Relaxed crystal structures

Tm3O4Cl (Cmcm), relaxed in r2SCAN+rVV10:
{"group": "Cmcm", "cell": {"a": 3.935, "b": 11.343, "c": 11.334}, "sites": [["Tm", "4c", 0, 0.3758, 0.25], ["Tm", "8f", 0, 0.32, 0.6014], ["O", "4c", 0, 0.561, 0.25], ["O", "4c", 0, 0.8026, 0.25], ["O", "8f", 0, 0.2672, 0.0888], ["Cl", "4a", 0, 0, 0]]}

LaB2O4Cl (P-1), relaxed in r2SCAN+rVV10:
{"group": "P-1", "cell": {"a": 4.226, "b": 6.611, "c": 8.124, "alpha": 82.02, "beta": 89.25, "gamma": 72.02}, "sites": [["La", "2i", 0.2179, 0.0291, 0.2226], ["B", "2i", 0.1652, 0.3517, 0.8542], ["B", "2i", 0.4386, 0.4353, 0.1922], ["O", "2i", 0.1005, 0.4624, 0.1746], ["O", "2i", 0.1615, 0.1551, 0.9199], ["O", "2i", 0.3627, 0.7655, 0.7918], ["O", "2i", 0.4772, 0.3765, 0.8199], ["Cl", "2i", 0.1455, 0.2066, 0.5414]]}

SmTiO3Cl (C2/m), relaxed in r2SCAN+rVV10:
{"group": "C2/m", "cell": {"a": 9.74, "b": 3.933, "c": 10.039, "beta": 106.85}, "sites": [["Sm", "4i", 0.2186, 0, 0.2039], ["Ti", "4i", 0.3797, 0, 0.5661], ["O", "4i", 0.1675, 0, 0.4385], ["O", "4i", 0.3536, 0, 0.7425], ["O", "4i", 0.4226, 0, 0.3788], ["Cl", "4i", 0.1118, 0, 0.9023]]}

NdBiO2Cl2 (P4mm), relaxed in r2SCAN+rVV10:
{"group": "P4mm", "cell": {"a": 3.957, "c": 7.026}, "sites": [["Nd", "1a", 0, 0, 0], ["Bi", "1b", 0.5, 0.5, 0.3496], ["O", "2c", 0.5, 0, 0.1863], ["Cl", "1a", 0, 0, 0.5678], ["Cl", "1b", 0.5, 0.5, 0.8381]]}

NdBiO2Cl2 (P4/nmm), relaxed in r2SCAN+rVV10:
{"group": "P4/nmm", "origin": 2, "cell": {"a": 3.963, "c": 14.069}, "sites": [["Nd", "2c", 0.25, 0.25, 0.1584], ["Bi", "2c", 0.25, 0.25, 0.668], ["O", "4f", 0.75, 0.25, 0.2446], ["Cl", "2c", 0.25, 0.25, 0.9362], ["Cl", "2c", 0.25, 0.25, 0.4254]]}
